Relaxed point defects in LaNi4In (Cmmm)

Each is one defect in a periodic cell, named by the atoms that it adds and removes. Nearby atoms may have rearranged, and its site needn't be the most stable one. Unless it was free, the lattice is the bulk crystal's, which may come from another functional.

One interstitial H atom (HIn2La2Ni8), relaxed in r2SCAN with the lattice free:
13
Lattice="0.0254 5.2684 0 -4.4396 13.1487 4.0824 4.4396 -13.1487 4.0826" pbc="T T T"
La -0.011 5.288 0.061
Ni 2.231 -6.537 2.092
In 0.022 2.664 2.103
Ni -2.209 6.612 2.12
Ni -2.196 9.246 2.053
Ni 2.244 -3.903 2.152
Ni 2.776 -5.261 4.144
Ni 1.711 -2.544 4.144
La 0.059 0.055 4.144
Ni -1.655 8.099 4.126
Ni -2.737 10.393 4.126
H -2.209 6.612 4.503
In 0.026 2.679 6.186
